Relaxed structures: I4/mcm Mo2B(001) on Im-3m Mo(110)

2 cells of Mo2B(001) on 9 of Mo(110), with [110] along [1-12]; the film is strained by +4.5% and −1.4% in the plane and −1.1% along its normal. The learned potential PET-MAD placed the film on the substrate, for up to three pairs of terminations. DFT then relaxed up to 6 Å on each side of the interface, with the rest of the substrate held and the rest of the film rigid, and the same atoms of each slab alone.

The strained slab of I4/mcm Mo2B(001) alone (20 B and 40 Mo atoms), relaxed in r2SCAN+rVV10:
60
Lattice="0 7.713 0 -8.1809 0 0 0 0 24" pbc="T T F"
B -7.956 3.214 6.61
B -3.866 7.07 6.609
Mo -7.331 1.23 7.34
Mo -4.49 1.342 7.339
Mo -3.241 5.086 7.34
Mo -0.401 5.198 7.34
Mo -1.82 2.599 7.353
Mo -5.912 3.828 7.353
Mo -5.91 6.456 7.353
Mo -1.821 7.685 7.352
B -7.956 3.214 8.403
B -3.866 7.07 8.403
B -3.866 3.214 8.612
B -7.956 7.07 8.611
Mo -3.218 1.23 9.65
Mo -5.959 2.616 9.625
Mo -1.772 3.811 9.626
Mo -7.308 5.086 9.65
Mo -1.868 6.473 9.625
Mo -5.863 7.668 9.626
Mo -0.423 1.341 9.651
Mo -4.513 5.198 9.651
B -3.865 3.214 10.631
B -7.956 7.071 10.631
B -7.957 3.213 11.048
B -3.867 7.07 11.048
Mo -7.302 1.213 11.999
Mo -4.519 1.36 11.996
Mo -1.882 2.599 11.999
Mo -5.851 3.826 11.998
Mo -3.212 5.069 11.999
Mo -0.428 5.217 11.996
Mo -5.972 6.455 11.999
Mo -1.761 7.682 11.998
B -7.957 3.213 12.979
B -3.866 7.07 12.979
B -3.867 3.213 13.381
B -7.957 7.07 13.381
Mo -3.212 1.235 14.351
Mo -0.433 1.334 14.35
Mo -5.96 2.6 14.372
Mo -1.772 3.825 14.371
Mo -7.302 5.092 14.351
Mo -4.524 5.191 14.35
Mo -1.87 6.456 14.372
Mo -5.862 7.681 14.371
B -3.868 3.212 15.384
B -7.958 7.069 15.384
B -7.956 3.213 15.592
B -3.866 7.07 15.592
Mo -7.34 1.24 16.637
Mo -4.491 1.329 16.638
Mo -1.793 2.623 16.633
Mo -5.941 3.799 16.634
Mo -3.25 5.096 16.637
Mo -0.401 5.186 16.638
Mo -5.884 6.479 16.633
Mo -1.851 7.656 16.634
B -7.959 3.211 17.351
B -3.868 7.068 17.351

The interface (20 B and 94 Mo atoms), relaxed in r2SCAN+rVV10:
114
Lattice="0 7.713 0 -8.1809 0 0 0 0 38.4" pbc="T T F"
Mo -7.273 1.288 7.578
Mo -4.546 1.288 7.578
Mo -1.819 1.288 7.578
Mo -5.455 3.859 7.578
Mo -2.728 3.859 7.578
Mo -0.001 3.859 7.578
Mo -6.364 6.43 7.578
Mo -3.637 6.43 7.578
Mo -0.91 6.43 7.578
Mo -5.454 0 9.698
Mo -2.727 0 9.698
Mo 0 0 9.698
Mo -6.363 2.571 9.698
Mo -3.636 2.571 9.698
Mo -0.909 2.571 9.698
Mo -7.272 5.142 9.698
Mo -4.545 5.142 9.698
Mo -1.818 5.142 9.698
Mo -7.272 1.286 11.924
Mo -4.545 1.286 11.924
Mo -1.818 1.286 11.924
Mo -5.454 3.857 11.924
Mo -2.727 3.857 11.924
Mo 0 3.857 11.924
Mo -6.363 6.428 11.924
Mo -3.636 6.428 11.924
Mo -0.909 6.428 11.924
Mo -8.176 0.005 14.137
Mo -5.453 0.003 14.143
Mo -2.73 0 14.137
Mo -6.359 2.578 14.135
Mo -3.643 2.573 14.141
Mo -0.907 2.577 14.14
Mo -7.263 5.146 14.14
Mo -4.548 5.142 14.135
Mo -1.819 5.139 14.139
Mo -7.267 1.292 16.346
Mo -1.822 1.292 16.33
Mo -2.727 3.849 16.349
Mo -0.001 3.873 16.349
Mo -3.64 6.427 16.344
Mo -0.903 6.428 16.331
Mo -4.553 1.296 16.36
Mo -5.453 3.859 16.382
Mo -6.356 6.427 16.363
Mo -2.682 0.008 18.514
Mo -0.043 0.008 18.516
Mo -0.916 2.594 18.526
Mo -1.806 5.137 18.527
Mo -5.449 0.005 18.592
Mo -3.613 2.51 18.621
Mo -6.446 2.554 18.569
Mo -7.286 5.219 18.622
Mo -4.459 5.169 18.577
Mo -1.441 1.352 20.831
Mo -2.764 3.838 20.8
Mo -8.133 3.929 20.803
Mo -1.27 6.407 20.829
Mo -6.911 0 20.856
Mo -3.985 0.053 20.857
Mo -5.377 2.538 20.889
Mo -5.515 5.229 20.9
B -7.509 1.97 21.841
B -3.383 5.798 21.841
B -3.373 1.965 22.158
B -7.524 5.803 22.16
Mo -8.164 0.107 23.175
Mo -5.506 1.316 23.181
Mo -1.284 2.586 23.172
Mo -6.821 3.805 23.183
Mo -4.072 3.966 23.184
Mo -1.433 5.184 23.174
Mo -5.387 6.454 23.183
Mo -2.73 7.663 23.175
B -3.397 1.962 24.125
B -7.499 5.807 24.124
B -7.489 1.961 24.556
B -3.407 5.81 24.559
Mo -4.055 0.104 25.522
Mo -1.422 1.344 25.509
Mo -5.388 2.571 25.518
Mo -2.738 3.809 25.533
Mo -8.158 3.962 25.533
Mo -5.51 5.2 25.52
Mo -1.29 6.428 25.509
Mo -6.841 7.666 25.523
B -7.493 1.957 26.525
B -3.402 5.814 26.525
B -3.402 1.958 26.884
B -7.493 5.814 26.884
Mo -8.151 0.074 27.866
Mo -5.484 1.348 27.882
Mo -1.32 2.566 27.882
Mo -6.836 3.841 27.867
Mo -4.06 3.93 27.866
Mo -1.394 5.205 27.882
Mo -5.41 6.422 27.882
Mo -2.746 7.697 27.867
B -3.402 1.957 28.945
B -7.493 5.814 28.945
B -7.492 1.958 29.058
B -3.401 5.814 29.058
Mo -6.825 0.031 30.171
Mo -4.066 0.031 30.173
Mo -1.355 1.35 30.195
Mo -5.451 2.564 30.194
Mo -8.156 3.887 30.173
Mo -2.735 3.888 30.171
Mo -5.446 5.206 30.195
Mo -1.361 6.421 30.194
B -3.406 1.96 30.805
B -7.496 5.816 30.805
B -7.494 1.956 30.859
B -3.404 5.813 30.859

The strained slab of I4/mcm Mo2B(001) alone (20 B and 40 Mo atoms), relaxed in r2SCAN+rVV10:
60
Lattice="0 7.713 0 -8.1809 0 0 0 0 23.04" pbc="T T F"
Mo -4.062 0.196 6.533
Mo -1.514 1.341 6.544
Mo -5.289 2.616 6.545
Mo -2.741 3.76 6.533
Mo -8.152 4.053 6.533
Mo -5.604 5.198 6.544
Mo -1.199 6.473 6.545
Mo -6.832 7.616 6.533
B -7.492 1.978 7.329
B -3.401 5.835 7.329
B -3.402 1.978 7.862
B -7.492 5.835 7.862
Mo -8.134 0.137 8.793
Mo -5.519 1.388 8.787
Mo -1.285 2.568 8.787
Mo -6.849 3.82 8.793
Mo -4.044 3.993 8.793
Mo -1.428 5.245 8.787
Mo -5.375 6.425 8.787
Mo -2.759 7.677 8.793
B -3.402 1.978 9.777
B -7.492 5.835 9.777
B -7.492 1.978 10.204
B -3.401 5.835 10.204
Mo -4.064 0.128 11.147
Mo -1.421 1.363 11.146
Mo -5.381 2.593 11.146
Mo -2.739 3.829 11.147
Mo -8.154 3.984 11.147
Mo -5.512 5.22 11.146
Mo -1.291 6.45 11.146
Mo -6.829 7.685 11.147
B -7.492 1.978 12.152
B -3.401 5.835 12.152
B -3.401 1.979 12.511
B -7.492 5.835 12.511
Mo -2.745 0.005 13.494
Mo -8.15 0.095 13.493
Mo -5.483 1.369 13.509
Mo -1.319 2.587 13.509
Mo -6.835 3.862 13.494
Mo -4.059 3.951 13.493
Mo -1.393 5.226 13.509
Mo -5.409 6.443 13.509
B -3.401 1.978 14.573
B -7.492 5.835 14.573
B -7.49 1.979 14.685
B -3.4 5.835 14.685
Mo -6.824 0.052 15.798
Mo -4.065 0.052 15.8
Mo -1.354 1.371 15.822
Mo -5.45 2.585 15.821
Mo -8.155 3.908 15.8
Mo -2.734 3.909 15.798
Mo -5.444 5.227 15.822
Mo -1.359 6.442 15.821
B -3.405 1.98 16.432
B -7.495 5.837 16.432
B -7.493 1.977 16.486
B -3.403 5.834 16.486

The interface (20 B and 94 Mo atoms), relaxed in r2SCAN+rVV10:
114
Lattice="0 7.713 0 -8.1809 0 0 0 0 35.84" pbc="T T F"
Mo -7.273 1.288 6.56
Mo -4.546 1.288 6.56
Mo -1.819 1.288 6.56
Mo -5.455 3.859 6.56
Mo -2.728 3.859 6.56
Mo -0.001 3.859 6.56
Mo -6.364 6.43 6.56
Mo -3.637 6.43 6.56
Mo -0.91 6.43 6.56
Mo -5.454 0 8.68
Mo -2.727 0 8.68
Mo 0 0 8.68
Mo -6.363 2.571 8.68
Mo -3.636 2.571 8.68
Mo -0.909 2.571 8.68
Mo -7.272 5.142 8.68
Mo -4.545 5.142 8.68
Mo -1.818 5.142 8.68
Mo -7.272 1.286 10.906
Mo -4.545 1.286 10.906
Mo -1.818 1.286 10.906
Mo -5.454 3.857 10.906
Mo -2.727 3.857 10.906
Mo 0 3.857 10.906
Mo -6.363 6.428 10.906
Mo -3.636 6.428 10.906
Mo -0.909 6.428 10.906
Mo -8.18 0.003 13.13
Mo -5.463 0.002 13.125
Mo -2.728 0.002 13.12
Mo -6.362 2.569 13.12
Mo -3.628 2.57 13.125
Mo -0.911 2.568 13.13
Mo -7.277 5.139 13.118
Mo -4.545 5.141 13.109
Mo -1.814 5.144 13.118
Mo -4.544 1.285 15.328
Mo -5.46 3.832 15.326
Mo -0.004 3.846 15.331
Mo -2.737 3.875 15.314
Mo -6.351 6.407 15.31
Mo -0.907 6.439 15.329
Mo -3.632 6.451 15.324
Mo -7.286 1.279 15.377
Mo -1.805 1.293 15.376
Mo -3.636 2.626 17.509
Mo -7.254 5.004 17.491
Mo -1.843 5.283 17.492
Mo -5.456 7.652 17.506
Mo -2.737 0.115 17.622
Mo -6.352 2.453 17.621
Mo -0.959 2.657 17.592
Mo -4.546 5.14 17.593
Mo -8.13 7.633 17.571
B -4.542 1.272 19.099
B -0.458 5.106 19.245
B -0.454 1.271 19.282
B -4.546 5.126 19.655
Mo -6.58 0.663 20.043
Mo -2.506 1.873 20.047
Mo -2.503 4.461 19.981
Mo -6.589 5.785 19.98
Mo -3.871 7.046 20.045
Mo -7.915 3.189 20.099
Mo -5.212 3.205 20.052
Mo -1.162 7.053 20.082
B -4.544 1.266 21.093
B -0.454 5.124 21.092
B -0.454 1.264 21.226
B -4.542 5.125 21.395
Mo -2.508 0.627 22.384
Mo -6.577 1.905 22.386
Mo -3.883 3.109 22.394
Mo -1.126 3.237 22.392
Mo -6.654 4.538 22.383
Mo -2.432 5.71 22.383
Mo -7.96 7.008 22.389
Mo -5.202 7.137 22.394
B -0.452 1.266 23.422
B -4.542 5.124 23.354
B -4.544 1.266 23.771
B -0.454 5.123 23.764
Mo -6.65 0.652 24.74
Mo -2.438 1.879 24.739
Mo -7.98 3.122 24.74
Mo -5.196 3.27 24.737
Mo -2.559 4.508 24.74
Mo -6.529 5.735 24.739
Mo -3.889 6.979 24.74
Mo -1.106 7.126 24.737
B -4.543 1.266 25.718
B -0.453 5.123 25.718
B -0.453 1.265 26.12
B -4.543 5.121 26.12
Mo -2.558 0.666 27.102
Mo -6.529 1.865 27.099
Mo -3.904 3.116 27.098
Mo -1.094 3.271 27.096
Mo -6.648 4.522 27.102
Mo -2.439 5.721 27.099
Mo -7.995 6.973 27.098
Mo -5.185 7.128 27.096
B -0.454 1.266 28.049
B -4.545 5.123 28.049
B -4.549 1.266 28.661
B -0.459 5.122 28.661
Mo -6.743 0.654 29.328
Mo -2.35 1.864 29.334
Mo -7.966 3.057 29.343
Mo -5.22 3.334 29.343
Mo -2.652 4.51 29.328
Mo -6.44 5.721 29.334
Mo -3.876 6.914 29.343
Mo -1.129 7.191 29.343

The strained slab of I4/mcm Mo2B(001) alone (20 B and 40 Mo atoms), relaxed in r2SCAN+rVV10:
60
Lattice="0 7.713 0 -8.1809 0 0 0 0 23.04" pbc="T T F"
B -4.544 1.268 6.507
B -0.454 5.125 6.507
B -0.454 1.268 6.551
B -4.544 5.125 6.551
Mo -6.595 0.633 7.201
Mo -2.493 1.903 7.201
Mo -7.944 3.196 7.233
Mo -5.235 3.197 7.233
Mo -2.504 4.49 7.201
Mo -6.584 5.76 7.201
Mo -3.853 7.052 7.233
Mo -1.145 7.054 7.233
B -4.544 1.268 8.33
B -0.454 5.125 8.33
B -0.454 1.268 8.463
B -4.544 5.125 8.463
Mo -2.534 0.684 9.518
Mo -6.555 1.853 9.519
Mo -3.896 3.147 9.54
Mo -1.102 3.245 9.541
Mo -6.624 4.54 9.518
Mo -2.465 5.709 9.519
Mo -7.986 7.004 9.54
Mo -5.192 7.102 9.541
B -0.453 1.269 10.554
B -4.544 5.125 10.554
B -4.546 1.268 10.914
B -0.455 5.124 10.914
Mo -6.651 0.653 11.888
Mo -2.44 1.88 11.887
Mo -7.981 3.124 11.888
Mo -5.198 3.271 11.885
Mo -2.561 4.51 11.888
Mo -6.53 5.737 11.887
Mo -3.891 6.98 11.888
Mo -1.107 7.128 11.885
B -4.545 1.268 12.866
B -0.454 5.124 12.866
B -0.455 1.266 13.268
B -4.545 5.123 13.268
Mo -2.559 0.667 14.25
Mo -6.531 1.866 14.247
Mo -3.906 3.118 14.246
Mo -1.096 3.273 14.243
Mo -6.649 4.524 14.25
Mo -2.44 5.723 14.247
Mo -7.996 6.974 14.246
Mo -5.186 7.129 14.243
B -0.456 1.268 15.197
B -4.546 5.124 15.197
B -4.551 1.267 15.809
B -0.46 5.124 15.809
Mo -6.744 0.655 16.476
Mo -2.351 1.866 16.482
Mo -7.968 3.059 16.491
Mo -5.221 3.336 16.491
Mo -2.654 4.512 16.476
Mo -6.442 5.722 16.482
Mo -3.877 6.915 16.491
Mo -1.131 7.192 16.491
